Relaxed structures from a DFT study of these cases:
- rutile TiO2 with 1 Ba for Ti and 2 interstitial H in 16 formula units; lowest arrangement found, stress-free
- anatase TiO2 with 1 Ba for Ti and 2 interstitial H in 16 formula units; lowest arrangement found, stress-free

They can include metastable forms, forms that only their symmetry keeps from distorting, and reference structures, such as a clean host or a free molecule. Many lattices were held, and may come from another functional. Learned potentials proposed many of the starting structures, and made any amorphous part.

A crystal, started in the rutile structure (1 Ba, 2 H, 32 O and 15 Ti atoms), loosely relaxed in PBEsol with the lattice free:
50
Lattice="4.8232 4.6895 6.0053 4.8807 4.7278 -6.0791 -4.6219 4.5273 -6.035" pbc="T T T"
O 1.159 8.301 -10.639
O -1.164 7.764 -9.105
Ti 2.825 7.179 -7.8
O 1.2 8.317 -7.627
O -0.845 5.782 -6.982
Ti 4.847 9.274 -6.176
H 2.342 5.011 -6.126
O 1.764 5.825 -6.05
O 3.453 7.909 -6.06
Ti 0.478 9.272 -6.11
O 1.74 10.6 -6.084
O -3.172 5.891 -6.02
Ti -0.071 4.527 -5.875
O 4.01 10.469 -5.094
O 4.017 5.564 -4.565
Ti 2.554 6.981 -4.574
O 1.08 8.219 -4.597
O 1.008 3.689 -4.471
O -0.804 5.572 -4.424
O -1.285 3.31 -3.097
O 1.611 5.95 -3.055
O 6.308 6.243 -3.054
O 3.314 7.666 -3.072
O 1.977 10.583 -3.067
O 6.874 10.882 -3.136
Ti 4.729 4.647 -3.045
Ti 0.148 4.729 -2.99
Ba 4.856 9.592 -3.018
O 0.972 3.679 -1.577
O 4.019 5.547 -1.564
O -0.795 5.555 -1.608
Ti 2.44 6.888 -1.619
O 1.056 8.234 -1.585
Ti 7.186 7.156 -1.499
Ti 2.295 2.253 -1.433
O 5.83 8.282 -1.171
O 3.416 7.9 -0.08
O 8.176 8.192 -0.146
O 3.239 3.503 -0.042
H 2.649 4.304 -0.003
O 1.74 5.942 -0.035
Ti 0.237 9.103 -0.006
O 1.004 3.625 1.158
O 4.101 5.609 1.447
Ti 2.57 6.908 1.364
Ti 7.244 7.096 1.545
Ti 2.217 2.28 1.57
O 3.197 3.383 3.008
Ti 4.61 4.583 2.966
O 4.094 5.648 4.43

A crystal, started in the rutile structure (1 Ba, 2 H, 32 O and 15 Ti atoms), loosely relaxed in PBEsol with the lattice free:
50
Lattice="4.5729 4.5942 6.0387 4.6074 4.5547 -6.0347 -4.8033 4.7848 -6.0081" pbc="T T T"
O 0.739 8.374 -10.539
O 1.162 10.645 -9.385
Ti -0.002 9.244 -9.011
Ti 2.33 6.865 -7.475
Ti -2.411 7.016 -7.508
O 0.799 8.571 -7.477
Ba 2.313 11.696 -7.46
O 1.236 6.066 -6.059
O 3.089 7.754 -6.043
Ti -0.137 9.421 -5.992
H 2.593 9.56 -4.654
Ti -2.386 7.001 -4.6
O 0.711 3.75 -4.543
O -1.048 5.596 -4.508
O 3.743 5.698 -4.5
Ti 1.927 6.974 -4.504
O 5.319 8.25 -4.489
O 0.774 8.426 -4.53
O 3.393 10.124 -4.525
H 4.344 6.484 -4.434
Ti -0.217 4.607 -3.07
Ti 4.512 9.245 -3.081
O 5.79 10.632 -3.059
O -1.561 3.213 -3.02
O 1.293 6.019 -3.01
O 2.974 7.853 -3.016
O 3.221 3.214 -2.92
O 0.903 3.609 -1.583
Ti 2.399 6.799 -1.565
O -0.841 5.255 -1.499
O 3.767 5.573 -1.514
O 0.41 8.398 -1.469
O 5.139 8.447 -1.523
O 3.467 10.226 -1.493
Ti 0.152 4.432 -0.159
O 1.384 1.38 -0.065
O 3.202 3.21 -0.093
Ti 4.321 9.279 -0.12
O 1.319 5.966 -0.038
O 2.954 7.872 -0.04
Ti -0.126 9.288 0.097
O 5.845 5.948 0.42
O 7.769 8.079 0.542
O 3.576 5.594 1.489
Ti 2.217 6.803 1.483
Ti 6.678 7.142 1.676
O 3.29 3.359 2.525
Ti 4.556 4.64 3.092
O 5.946 5.964 3.091
O 3.522 5.479 4.482

A crystal, started in the rutile structure (1 Ba, 2 H, 32 O and 15 Ti atoms), loosely relaxed in PBEsol with the lattice free:
50
Lattice="4.8879 4.7302 6.0325 4.8984 4.7441 -6.0515 -4.6422 4.4999 -6.0433" pbc="T T T"
O 1.197 8.351 -10.609
Ti 0.503 9.362 -9.101
O 1.756 10.639 -9.069
O 1.121 8.287 -7.579
Ti 2.532 7.004 -7.521
O 3.33 7.723 -6.054
O 3.67 12.406 -6.052
Ti 0.137 4.751 -6.011
O 1.618 5.999 -6.038
Ba 4.964 9.626 -6
O 1.892 10.596 -6.029
O 0.996 3.73 -4.579
O -0.791 5.599 -4.598
O 4.045 5.607 -4.556
Ti 2.466 6.915 -4.596
O 1.1 8.29 -4.556
O 5.863 8.333 -4.123
O 4 10.522 -3.968
Ti -0.082 4.478 -3.116
O 3.448 7.966 -3.058
H 7.23 9.799 -3.085
O -1.444 3.179 -2.999
O 3.242 3.566 -3.008
H 2.66 4.379 -2.975
O 1.796 5.996 -2.999
Ti 0.44 9.326 -3.016
O 1.696 10.613 -3.021
O 6.645 10.604 -3.016
Ti 4.816 9.233 -2.859
O -0.882 5.689 -2.001
O 0.993 3.611 -1.873
Ti 2.604 6.974 -1.625
Ti 7.437 7.274 -1.571
O 4.164 5.704 -1.512
O 1.153 8.327 -1.514
Ti 2.335 2.411 -1.397
O 5.875 8.458 -1.428
O 4.091 10.348 -1.399
Ti 0.047 0.125 -0.004
O 1.408 1.489 -0.003
O 3.093 3.397 0.011
Ti 5.051 4.966 -0.008
O 2.036 6.219 -0.043
O 3.593 8.079 -0.03
Ti 2.775 7.192 1.307
Ti 2.429 2.535 1.535
O 4.136 5.705 1.463
Ti 7.343 7.156 1.495
O 3.274 3.465 3.003
O 4.014 5.587 4.534

A crystal, started in the rutile structure (1 Ba, 2 H, 32 O and 15 Ti atoms), loosely relaxed in PBEsol with the lattice free:
50
Lattice="4.9041 4.9003 6.0818 4.8314 4.8368 -5.9767 -4.6004 4.5335 -6.0327" pbc="T T T"
O 1.065 8.473 -10.519
Ti 0.457 9.549 -9.019
O 1.834 10.765 -8.957
Ti 2.263 6.832 -7.623
O 1.047 8.441 -7.548
Ti 2.739 11.797 -7.461
Ti -1.999 7.122 -7.448
O 3.998 10.524 -6.986
H 2.975 8.981 -6.178
O -1.152 7.912 -5.983
O 3.383 8.091 -6.03
O 1.697 10.737 -6.018
O 3.658 12.792 -5.95
Ti 4.972 14.074 -5.951
O 1.595 6.169 -5.938
O -0.973 5.585 -4.967
Ti 2.501 7.041 -4.58
O 3.977 5.774 -4.506
Ti -2.002 7.028 -4.499
O 1.19 8.577 -4.45
O 5.935 8.663 -4.369
O 4.084 10.478 -4.373
O -1.652 2.946 -3.008
O 3.117 3.408 -3.021
Ba 0.117 4.635 -2.984
O 1.801 6.434 -2.981
O -1.153 7.651 -2.972
Ti 4.912 9.458 -2.973
Ti 0.482 9.603 -2.956
O 6.384 10.958 -2.996
O 3.579 8.139 -2.943
Ti 2.685 7.205 -1.584
O 4.004 5.78 -1.511
O 1.204 8.608 -1.469
O 5.92 8.647 -1.53
O 4.092 10.486 -1.525
O 1.186 3.784 -1.012
Ti 4.838 9.376 -0.068
O 1.347 1.558 0.006
H 0.613 2.215 -0.042
O 1.688 6.288 0.003
O 3.504 8.054 0.047
Ti 4.95 4.965 0.056
Ti 0.444 4.979 0.166
O 5.969 8.495 1.099
O 3.963 5.728 1.557
Ti 2.594 7.133 1.564
Ti 7.302 7.329 1.637
O 6.27 6.47 3.064
O 3.922 5.706 4.543

A crystal, started in the rutile structure (1 Ba, 2 H, 32 O and 15 Ti atoms), loosely relaxed in PBEsol with the lattice free:
50
Lattice="4.5759 4.5693 6.0228 4.615 4.5565 -6.0431 -4.8282 4.8086 -6.0127" pbc="T T T"
O 0.753 8.345 -10.551
O -1.574 7.917 -9.021
Ti -0.293 9.287 -9.045
O 1.237 10.717 -9.029
Ti 2.357 6.759 -7.731
Ti -2.438 6.949 -7.497
O 0.799 8.481 -7.535
H 1.579 9.053 -7.356
O 3.162 8.043 -6.586
O 1.207 5.952 -6.494
Ti -0.073 4.738 -6.048
O -3.362 6.126 -5.964
O 2.943 12.498 -6.011
O 0.891 3.906 -4.554
Ba 2.218 7.075 -4.584
Ti 2.161 11.473 -4.578
O 3.892 5.276 -4.521
O -0.927 5.704 -4.525
O 5.148 8.255 -4.521
O 0.401 8.673 -4.481
O 3.417 10.101 -4.514
Ti -2.35 6.884 -4.442
O -1.478 3.312 -3.126
Ti 4.44 9.244 -3.1
O 5.85 10.61 -3.121
Ti 0.075 4.534 -3.038
Ti -0.232 9.379 -2.9
O 1.217 5.989 -2.625
O 3.138 8.029 -2.557
O 0.872 3.697 -1.528
O 3.679 5.481 -1.54
O -0.989 5.767 -1.481
H -0.371 6.537 -1.547
Ti 6.682 7.007 -1.533
O 5.4 8.284 -1.528
O 0.588 8.426 -1.513
O 3.469 10.264 -1.462
Ti 2.328 6.829 -1.421
Ti -0.021 4.528 -0.081
O 3.103 3.207 0.04
O 5.941 5.982 0.004
O 1.277 6.041 0.053
O 3.084 7.888 0.073
Ti -0.134 9.255 0.081
Ti 4.308 4.708 0.192
O 3.527 5.596 1.548
Ti 2.118 7.046 1.464
O 3.097 3.201 3.02
O 5.975 5.987 3.012
O 3.66 5.5 4.553

A crystal, started in the rutile structure (1 Ba, 2 H, 32 O and 15 Ti atoms), relaxed in PBEsol with the lattice free:
50
Lattice="4.959 4.8285 6.0745 4.9046 4.7602 -5.9794 -4.6564 4.4591 -6.0214" pbc="T T T"
O 1.152 8.332 -10.501
O -1.167 7.727 -9.036
Ti 0.101 9.063 -8.989
Ti 2.686 7.019 -7.63
Ti -2.202 6.727 -7.493
O 1.194 8.378 -7.514
O -0.689 5.774 -7.034
Ti 4.871 9.212 -6.084
O -3.019 5.767 -6.024
O 1.761 6.065 -6.01
O 3.493 7.942 -5.963
Ti 0.497 9.366 -6.009
O 1.831 10.644 -5.961
Ti 0.405 4.825 -5.851
Ti 5.07 13.872 -5.948
O 4.143 10.425 -4.896
O 4.038 5.625 -4.475
Ti -2.324 6.71 -4.539
Ti 2.611 6.967 -4.511
O 1.095 8.319 -4.497
O 1.059 3.666 -4.408
O -0.728 5.557 -4.405
Ti 2.793 11.589 -4.419
O -1.329 3.231 -2.99
Ti 0.069 4.51 -3.007
O 1.594 5.913 -3.034
O 3.212 7.702 -2.977
O 6.832 11.033 -2.951
O 6.412 6.42 -2.922
Ba 4.985 9.302 -2.898
O 2.168 10.634 -2.935
O 1.044 3.669 -1.557
O -0.737 5.542 -1.567
Ti 2.354 6.757 -1.624
O 4.04 5.641 -1.481
Ti 7.362 7.166 -1.467
O 1.073 8.262 -1.516
O 6.159 8.463 -0.959
O 3.34 3.529 0.037
H 2.916 9.001 -0.001
H 2.718 4.301 0.087
O 1.826 6.049 0.084
O 3.482 8.182 0.054
O 8.414 8.195 0.086
O 1.097 3.591 1.081
O 4.15 5.763 1.535
Ti 2.642 7.012 1.46
O 3.312 3.442 3.033
Ti 4.724 4.597 3.012
O 4.146 5.721 4.52

A crystal, started in the rutile structure (1 Ba, 2 H, 32 O and 15 Ti atoms), relaxed in r2SCAN+rVV10 with the lattice free:
50
Lattice="4.9098 4.7852 6.0846 4.8697 4.734 -6.0136 -4.6484 4.475 -6.0445" pbc="T T T"
O 1.13 8.322 -10.554
O -1.184 7.717 -9.076
Ti 0.094 9.063 -9.035
Ti 2.669 7.02 -7.655
O 1.161 8.358 -7.556
Ti -2.231 6.717 -7.528
O -0.727 5.76 -7.067
O -3.059 5.77 -6.055
Ti 4.858 9.221 -6.112
O 1.728 6.044 -6.047
O 3.46 7.926 -6.002
Ti 0.451 9.34 -6.041
O 1.787 10.607 -6.001
Ti 5.006 13.847 -5.994
Ti 0.369 4.802 -5.884
O 4.082 10.395 -4.921
Ti -2.342 6.696 -4.551
O 4.001 5.604 -4.502
Ti 2.577 6.949 -4.548
O 1.058 8.294 -4.529
O 1.037 3.659 -4.436
O -0.749 5.545 -4.434
Ti 2.73 11.559 -4.449
O 1.566 5.89 -3.052
O -1.338 3.238 -3.013
Ti 0.067 4.515 -3.018
O 6.353 6.353 -2.953
O 3.159 7.679 -3.006
Ti 0.063 9.052 -3.029
O 2.069 10.59 -2.97
O 6.768 10.978 -2.982
Ba 4.94 9.261 -2.925
O 1.025 3.66 -1.568
O -0.748 5.537 -1.576
Ti 2.329 6.734 -1.634
O 3.996 5.614 -1.5
Ti 7.313 7.129 -1.478
O 1.038 8.242 -1.53
O 6.088 8.398 -0.979
O 3.32 3.497 0.023
O 3.437 8.116 0.011
H 2.872 8.914 -0.049
H 2.706 4.253 0.081
O 1.755 6.017 0.069
O 8.339 8.141 0.059
O 1.085 3.57 1.082
O 4.104 5.729 1.521
Ti 2.587 6.968 1.472
O 3.281 3.421 3.037
O 4.104 5.695 4.525

A crystal, started in the rutile structure (1 Ba, 2 H, 32 O and 15 Ti atoms), relaxed in LDA with the lattice free:
50
Lattice="4.8479 4.6879 6.0094 4.8182 4.6518 -5.9585 -4.6256 4.435 -5.9808" pbc="T T T"
O 1.084 8.179 -10.449
O -1.214 7.629 -8.982
Ti 0.089 8.973 -8.952
Ti 2.621 6.905 -7.56
Ti -2.226 6.648 -7.465
O 1.118 8.217 -7.489
O -0.729 5.711 -6.996
Ti 4.81 9.092 -6.068
O -3.031 5.654 -5.996
O 1.708 5.933 -6.007
Ti 0.404 9.186 -5.99
O 3.401 7.815 -5.948
O 1.752 10.432 -5.945
Ti 4.934 13.641 -5.949
Ti 0.324 4.713 -5.825
O 4.04 10.259 -4.891
O 3.968 5.521 -4.469
Ti -2.341 6.617 -4.494
Ti 2.527 6.841 -4.51
O 1.014 8.149 -4.486
O 1.008 3.587 -4.4
O -0.754 5.482 -4.391
Ti 2.664 11.387 -4.416
O -1.349 3.203 -2.998
Ti 0.054 4.457 -2.99
O 1.552 5.786 -3.039
O 3.113 7.57 -2.978
Ti 0.046 8.937 -3.007
O 2.002 10.4 -2.958
O 6.692 10.764 -2.968
O 6.275 6.188 -2.935
Ba 4.866 9.132 -2.916
O 1.003 3.59 -1.559
O -0.751 5.472 -1.57
Ti 2.293 6.634 -1.615
O 3.96 5.531 -1.487
Ti 7.228 6.999 -1.469
O 0.994 8.097 -1.522
O 5.962 8.217 -0.991
O 3.259 3.461 0.019
O 3.349 8.025 0.006
O 8.218 7.995 0.023
H 2.767 8.846 -0.043
H 2.635 4.24 0.072
O 1.745 5.869 0.061
O 1.044 3.48 1.068
O 4.067 5.633 1.499
Ti 2.561 6.865 1.464
O 3.225 3.352 2.993
O 4.069 5.601 4.466
